Relaxed surfaces of ScKMo3O8 (P63mc)

Miller indices refer to the conventional cell with roughly a = 5.8 Å, c = 13.4 Å. A slab's termination, or an adsorbate's site, needn't be the most stable one. Unless it was free, the lattice is the bulk crystal's, which may come from another functional.

A (0001) slab (4 K, 12 Mo, 32 O and 4 Sc atoms), relaxed in r2SCAN+U with the first 16 atoms held:
52
Lattice="5.9359 0 0 0 10.2812 0 0 0 29.0165" pbc="T T F"
O 0 1.794 12.229
O 1.415 4.244 12.229
O 4.521 4.244 12.229
O 2.968 6.934 12.229
O 1.553 9.384 12.229
O 4.382 9.384 12.229
K 0 3.427 14.508
K 2.968 8.568 14.508
O 2.968 1.714 16.315
O 0 6.854 16.315
O 0 1.722 16.795
O 1.476 4.28 16.795
O 4.459 4.28 16.795
O 2.968 6.863 16.795
O 1.491 9.42 16.795
O 4.444 9.42 16.795
K 0 6.842 8.037
O 0 3.452 9.58
O 2.968 8.545 9.578
O 1.473 0.846 10.089
O 4.463 0.846 10.089
O 2.968 3.445 10.083
O 1.472 6.009 10.06
O 4.464 6.009 10.06
O 0 8.548 10.062
Mo 1.318 2.664 10.976
Mo 4.617 2.664 10.976
Mo 0 4.928 11.021
Mo 1.661 7.816 11.014
Mo 4.275 7.816 11.014
Mo 2.968 10.098 10.969
Sc 0 0.005 11.234
Sc 2.968 5.138 11.207
O 2.968 1.711 11.923
O 0 6.855 11.956
Mo 2.968 0.188 17.719
Mo 1.654 2.477 17.718
Mo 4.281 2.477 17.718
Mo 0 5.356 17.743
Mo 1.305 7.603 17.745
Mo 4.631 7.603 17.745
Sc 2.968 5.148 17.91
Sc 0 10.274 17.902
O 0 3.414 18.683
O 2.968 8.583 18.677
O 1.426 6.028 18.946
O 4.51 6.028 18.946
O 0 8.508 18.942
O 1.552 0.9 18.962
O 4.383 0.9 18.962
O 2.968 3.341 18.965
K 2.968 1.705 20.958

A (10-10) slab (4 K, 12 Mo, 32 O and 4 Sc atoms), relaxed in r2SCAN+U with the first 22 atoms held:
52
Lattice="5.9359 0 0 0 13.4565 0 0 0 27.5634" pbc="T T F"
O 0 4.488 11.988
K 2.968 0.039 12.068
O 2.968 4.199 12.068
O 2.968 8.574 12.068
O 0 9.054 12.06
O 1.491 2.326 12.921
O 4.444 2.326 12.921
O 1.553 11.216 12.885
O 4.382 11.216 12.885
Mo 2.968 9.988 13.581
Sc 0 3.461 13.782
Sc 0 10.189 13.782
Mo 2.968 3.26 13.982
O 1.491 9.054 14.643
O 4.444 9.054 14.643
O 1.553 4.488 14.679
O 4.382 4.488 14.679
O 2.968 1.846 15.495
O 0 2.326 15.504
K 2.968 6.767 15.495
O 2.968 10.927 15.495
O 0 11.216 15.575
O 1.364 2.425 7.756
O 4.572 2.425 7.756
Sc 2.968 3.248 8.487
Mo 0 3.044 8.844
O 1.394 4.426 9.444
O 4.542 4.426 9.444
O 2.968 10.017 9.937
O 2.968 2.314 10.314
O 0 1.808 10.357
O 0 10.795 10.406
K 0 6.608 10.61
Mo 1.323 3.277 11.087
Mo 4.613 3.277 11.087
Mo 1.595 10.024 11.241
Mo 4.341 10.024 11.241
Mo 1.595 3.296 16.322
Mo 4.341 3.296 16.322
Mo 1.323 10.005 16.476
Mo 4.613 10.005 16.476
K 0 13.336 16.953
O 0 4.066 17.158
O 0 8.536 17.206
O 2.968 9.042 17.249
O 2.968 3.288 17.627
O 1.394 11.154 18.12
O 4.542 11.154 18.12
Mo 0 9.772 18.72
Sc 2.968 9.976 19.077
O 1.364 9.153 19.807
O 4.572 9.153 19.807

A (0001) slab (2 K, 6 Mo, 16 O and 2 Sc atoms), relaxed in r2SCAN+U with the first 9 atoms held:
26
Lattice="5.9359 0 0 -2.9679 5.1406 0 0 0 26.7369" pbc="T T F"
Mo -1.31 2.671 11.001
Mo 1.31 2.671 11.001
Mo 0 4.94 11.001
Sc 0 0 11.202
O 2.968 1.714 11.94
O 0 1.794 12.229
O -1.415 4.244 12.229
O 1.415 4.244 12.229
K 0 3.427 14.508
K 2.968 1.714 8.092
O 0 3.427 9.56
O 1.496 0.864 10.031
O 4.439 0.864 10.031
O 2.968 3.413 10.031
O 2.968 1.714 16.241
O 0 1.729 16.715
O -1.471 4.276 16.715
O 1.471 4.276 16.715
Mo 2.968 0.197 17.655
Mo 1.655 2.472 17.655
Mo 4.281 2.472 17.655
Sc 0 0 17.892
O 0 3.427 18.567
O 1.551 0.895 18.846
O 4.385 0.895 18.846
O 2.968 3.35 18.846

A (10-13) slab (8 K, 24 Mo, 64 O and 8 Sc atoms), relaxed in r2SCAN+U with the first 48 atoms held:
104
Lattice="5.9359 0 0 2.9679 20.4673 0 0 0 30.0949" pbc="T T F"
O 5.936 3.055 11.928
O 2.968 3.377 12.284
K 2.968 10.164 12.256
Mo 1.31 4.555 12.496
Mo 4.626 4.555 12.496
O 5.936 12.643 12.491
O 2.968 5.893 12.574
Mo 5.936 14.713 12.562
Sc 2.968 14.996 12.581
O 5.936 6.022 12.844
K 2.968 19.752 12.819
O 2.968 12.952 12.858
O 4.521 14.995 13.945
O 7.35 14.995 13.945
O 1.476 1.43 13.982
O 4.459 1.43 13.982
Mo 5.936 2.845 13.988
Mo 4.626 13.003 14.054
Mo 7.246 13.003 14.054
Sc 2.968 2.826 14.271
O 1.415 4.176 14.455
O 4.521 4.176 14.455
O 4.444 11.025 14.54
O 7.427 11.025 14.54
O 5.936 19.649 15.307
O 2.968 12.899 15.391
K 5.936 6.291 15.636
O 5.936 13.149 15.555
O 2.968 19.971 15.663
Mo 1.658 0.681 15.876
Mo 4.278 0.681 15.876
O 2.968 8.77 15.871
Mo 2.968 10.839 15.942
O 5.936 2.02 15.954
Sc 5.936 11.123 15.961
O 2.968 2.149 16.224
O 5.936 9.079 16.238
K 5.936 15.879 16.199
O 4.382 11.122 17.324
O 7.489 11.122 17.324
Mo 1.658 9.129 17.434
Mo 4.278 9.129 17.434
O 4.459 18.024 17.362
O 7.412 18.024 17.362
Mo 5.936 19.439 17.368
Sc 2.968 19.42 17.651
O 1.553 0.303 17.835
O 4.382 0.303 17.835
O 4.321 18.857 7.796
O 7.551 18.857 7.796
O 2.968 6.904 8.53
O 2.968 9.603 8.6
O 5.936 7.147 8.81
Sc 5.936 18.715 8.874
Mo 2.968 18.393 8.996
Mo 1.599 8.343 9.127
Mo 4.337 8.343 9.127
O 5.936 9.552 9.12
O 2.968 16.44 9.062
O 5.936 16.778 9.426
K 2.968 3.307 9.571
K 5.936 13.099 9.674
O 4.369 18.848 10.4
O 7.503 18.848 10.4
O 1.494 5.294 10.588
O 4.442 5.294 10.588
Mo 2.968 6.722 10.589
Mo 4.292 16.857 10.649
Mo 7.58 16.857 10.649
Sc 5.936 6.673 10.902
O 1.531 8.158 11.048
O 4.405 8.158 11.048
O 4.476 14.819 11.172
O 7.396 14.819 11.172
O 5.936 16.74 12.01
O 2.968 17 12.141
O 1.446 7.127 17.923
O 4.49 7.127 17.923
O 2.968 15.804 18.563
K 2.968 2.506 18.82
O 5.936 9.054 18.763
O 2.968 9.226 18.932
O 5.936 16.061 18.949
Sc 2.968 7.167 19.242
Mo 4.286 17.273 19.274
Mo 7.586 17.273 19.274
O 5.936 18.631 19.327
Mo 5.936 7.011 19.388
O 5.936 4.891 19.56
O 2.968 18.728 19.59
O 2.968 5.097 19.746
K 2.968 11.935 19.679
Mo 2.968 15.393 20.467
O 4.313 14.047 20.567
O 7.559 14.047 20.567
O 1.467 7.396 20.766
O 4.469 7.396 20.766
Sc 5.936 15.142 20.766
Mo 1.36 5.503 20.995
Mo 4.576 5.503 20.995
O 4.411 16.614 21.146
O 7.46 16.614 21.146
O 2.968 5.439 22.12
O 5.936 4.899 22.202

A (10-13) slab (8 K, 24 Mo, 64 O and 8 Sc atoms), relaxed in r2SCAN+U with the first 48 atoms held:
104
Lattice="5.9359 0 0 2.9679 20.4673 0 0 0 30.0949" pbc="T T F"
O 5.936 3.055 11.928
O 2.968 3.377 12.284
K 2.968 10.164 12.256
Mo 1.31 4.555 12.496
Mo 4.626 4.555 12.496
O 5.936 12.643 12.491
O 2.968 5.893 12.574
Mo 5.936 14.713 12.562
Sc 2.968 14.996 12.581
O 5.936 6.022 12.844
K 2.968 19.752 12.819
O 2.968 12.952 12.858
O 4.521 14.995 13.945
O 7.35 14.995 13.945
O 1.476 1.43 13.982
O 4.459 1.43 13.982
Mo 5.936 2.845 13.988
Mo 4.626 13.003 14.054
Mo 7.246 13.003 14.054
Sc 2.968 2.826 14.271
O 1.415 4.176 14.455
O 4.521 4.176 14.455
O 4.444 11.025 14.54
O 7.427 11.025 14.54
O 5.936 19.649 15.307
O 2.968 12.899 15.391
K 5.936 6.291 15.636
O 5.936 13.149 15.555
O 2.968 19.971 15.663
Mo 1.658 0.681 15.876
Mo 4.278 0.681 15.876
O 2.968 8.77 15.871
Mo 2.968 10.839 15.942
O 5.936 2.02 15.954
Sc 5.936 11.123 15.961
O 2.968 2.149 16.224
O 5.936 9.079 16.238
K 5.936 15.879 16.199
O 4.382 11.122 17.324
O 7.489 11.122 17.324
Mo 1.658 9.129 17.434
Mo 4.278 9.129 17.434
O 4.459 18.024 17.362
O 7.412 18.024 17.362
Mo 5.936 19.439 17.368
Sc 2.968 19.42 17.651
O 1.553 0.303 17.835
O 4.382 0.303 17.835
O 4.322 18.875 7.803
O 7.55 18.875 7.803
O 2.968 7.022 8.562
O 5.936 7.261 8.842
O 2.968 9.742 8.803
Sc 5.936 18.729 8.89
Mo 2.968 18.398 8.989
O 2.968 16.449 9.051
Mo 1.601 8.432 9.22
Mo 4.335 8.432 9.22
O 5.936 9.658 9.258
O 5.936 16.793 9.425
K 2.968 3.333 9.573
K 5.936 12.816 9.785
O 4.366 18.842 10.403
O 7.506 18.842 10.403
O 1.499 5.303 10.586
O 4.437 5.303 10.586
Mo 2.968 6.752 10.618
Mo 4.293 16.849 10.646
Mo 7.579 16.849 10.646
Sc 5.936 6.665 10.893
O 1.525 8.163 11.123
O 4.41 8.163 11.123
O 4.476 14.819 11.173
O 7.395 14.819 11.173
O 5.936 16.74 12.003
O 2.968 16.998 12.138
O 1.446 7.127 17.925
O 4.49 7.127 17.925
O 2.968 15.803 18.561
K 2.968 2.509 18.815
O 5.936 9.054 18.762
O 2.968 9.225 18.932
O 5.936 16.059 18.947
Sc 2.968 7.164 19.244
Mo 4.286 17.272 19.273
Mo 7.586 17.272 19.273
O 5.936 18.626 19.329
Mo 5.936 7.013 19.386
O 5.936 4.889 19.564
O 2.968 18.726 19.591
K 2.968 11.931 19.676
O 2.968 5.098 19.751
Mo 2.968 15.389 20.465
O 4.313 14.045 20.566
O 7.559 14.045 20.566
O 1.466 7.397 20.761
O 4.47 7.397 20.761
Sc 5.936 15.142 20.764
Mo 1.359 5.502 20.999
Mo 4.577 5.502 20.999
O 4.411 16.611 21.143
O 7.46 16.611 21.143
O 2.968 5.442 22.12
O 5.936 4.888 22.201

A (11-26) slab (14 K, 42 Mo, 112 O and 14 Sc atoms), relaxed in r2SCAN+U with the first 98 atoms held:
182
Lattice="10.2812 0 0 0 22.3201 0 0 0 31.5622" pbc="T T F"
O 8.559 9.515 12.258
O 6.863 20.675 12.258
O 6.037 0.898 13.046
Mo 4.94 10.078 13.003
O 9.384 12.058 13.046
Mo 0.201 21.238 13.003
O 0.897 0.787 13.13
O 6.002 8.337 13.148
O 4.244 11.947 13.13
O 9.42 19.497 13.148
O 0.861 8.325 13.157
Sc 0 10.199 13.164
O 4.28 19.485 13.157
Sc 5.141 21.359 13.164
O 8.568 6.858 13.664
O 6.854 18.018 13.664
Mo 2.671 9.033 13.793
O 6.854 10.644 13.752
Mo 2.47 20.193 13.793
O 8.568 21.804 13.752
K 6.854 3.4 14.012
O 3.418 7.147 14.047
Mo 7.811 8.756 14.003
O 1.794 10.818 13.983
K 8.568 14.56 14.012
O 1.722 18.307 14.047
Mo 7.611 19.916 14.003
O 3.347 21.978 13.983
Mo 10.08 7.71 14.793
O 4.244 9.69 14.836
Mo 5.341 18.87 14.793
O 0.897 20.85 14.836
O 0.861 5.969 14.937
O 6.002 5.957 14.946
O 9.384 9.579 14.919
O 4.28 17.129 14.937
O 9.42 17.117 14.946
O 6.037 20.739 14.919
Sc 5.141 7.831 14.953
Sc 0 18.991 14.953
O 3.427 4.49 15.454
O 1.714 8.276 15.542
O 1.714 15.65 15.454
O 3.427 19.436 15.542
Mo 7.811 6.665 15.582
Mo 7.611 17.825 15.582
K 1.714 1.033 15.801
O 8.559 4.779 15.836
Mo 2.671 6.388 15.792
O 6.934 8.45 15.772
K 3.427 12.193 15.801
O 6.863 15.939 15.836
Mo 2.47 17.548 15.792
O 8.488 19.61 15.772
Mo 4.94 5.342 16.582
O 9.384 7.322 16.625
Mo 0.201 16.502 16.582
O 6.037 18.482 16.625
O 0.861 3.589 16.736
O 6.002 3.601 16.727
Sc 0 5.463 16.742
O 4.244 7.211 16.709
O 4.28 14.749 16.736
O 9.42 14.761 16.727
Sc 5.141 16.624 16.742
O 0.897 18.371 16.709
O 8.568 2.122 17.243
O 6.854 13.282 17.243
O 6.854 5.909 17.331
O 8.568 17.069 17.331
Mo 2.671 4.297 17.372
Mo 2.47 15.457 17.372
O 3.418 2.411 17.626
Mo 7.811 4.02 17.581
O 1.794 6.082 17.561
K 8.568 9.825 17.591
O 1.722 13.571 17.626
Mo 7.611 15.18 17.581
O 3.347 17.243 17.561
K 6.854 20.985 17.591
Mo 10.08 2.974 18.371
O 4.244 4.954 18.414
Mo 5.341 14.135 18.371
O 0.897 16.114 18.414
O 0.861 1.233 18.516
O 6.002 1.221 18.525
Sc 5.141 3.096 18.532
O 9.384 4.843 18.498
O 4.28 12.393 18.516
O 9.42 12.381 18.525
Sc 0 14.256 18.532
O 6.037 16.003 18.498
O 1.714 3.541 19.12
O 3.427 14.701 19.12
Mo 7.811 1.929 19.161
Mo 7.611 13.089 19.161
O 6.934 3.715 19.351
O 8.488 14.875 19.351
O 4.008 4.59 7.775
O 1.529 2.873 8.329
O 6.905 3.006 8.721
Mo 2.435 4.543 8.701
O 0.765 5.435 9.081
Sc 5.18 3.72 9.215
O 4.296 1.967 9.52
O 9.434 1.982 9.603
O 6.137 13.354 9.594
Mo 0.144 3.667 9.701
O 8.629 11.475 10.045
O 6.873 0.482 10.083
Mo 2.483 2.567 10.216
Mo 7.568 2.399 10.337
O 8.73 4.221 10.389
O 3.397 4.44 10.359
Mo 7.785 13.194 10.359
O 1.711 0.764 10.504
O 9.499 14.006 10.496
O 3.424 11.728 10.557
K 9.393 6.91 11.022
Sc 5.046 12.536 11.138
Mo 5.364 1.337 11.188
O 5.978 3.245 11.218
O 0.871 10.604 11.336
Mo 10.169 12.338 11.304
Sc 10.247 1.409 11.421
O 0.911 3.355 11.402
O 5.943 10.757 11.35
K 2.713 17.958 11.418
O 4.272 21.901 11.388
O 9.44 21.892 11.403
O 3.458 9.204 11.884
O 1.722 20.374 11.864
Mo 7.595 0.224 12.003
O 3.431 1.915 11.973
Mo 7.779 11.327 11.967
O 1.511 12.881 12.027
O 6.962 13.225 12.116
O 8.452 2.023 12.175
Mo 2.693 11.082 12.152
Mo 2.492 22.286 12.187
K 2.833 4.555 12.911
K 2.846 9.023 17.919
O 3.437 22.07 18.977
K 1.807 18.88 19.115
O 1.504 10.959 19.16
O 6.907 11.256 19.26
O 8.537 0.05 19.447
Mo 2.68 1.637 19.367
Mo 2.47 12.913 19.377
Mo 4.944 0.567 20.146
Sc 5.231 11.593 20.096
O 9.383 2.628 20.238
O 5.999 13.612 20.216
O 6.023 21.117 20.249
Sc 10.28 0.765 20.309
O 4.261 2.442 20.327
Mo 0.116 12.055 20.287
O 0.845 21.163 20.314
O 3.941 9.965 20.362
O 0.87 13.805 20.414
O 6.822 1.191 20.938
K 8.548 4.982 20.945
Mo 2.469 10.974 20.891
O 8.708 12.538 20.894
O 8.795 19.784 20.932
O 3.393 20.01 20.942
Mo 2.696 21.811 20.891
K 6.726 16.226 21.015
O 1.817 1.328 21.146
O 3.452 12.531 21.203
Mo 7.815 21.687 21.182
O 0.712 10.862 21.698
Sc 5.09 20.289 21.798
O 4.291 22.317 21.971
Mo 10.167 20.859 22.066
O 9.431 0.287 22.214
O 6.35 18.659 22.168
Mo 7.831 19.708 22.631
O 1.614 21.3 22.646
K 3.47 2.262 22.89
O 6.791 21.236 22.97
O 9.554 19.686 23.491
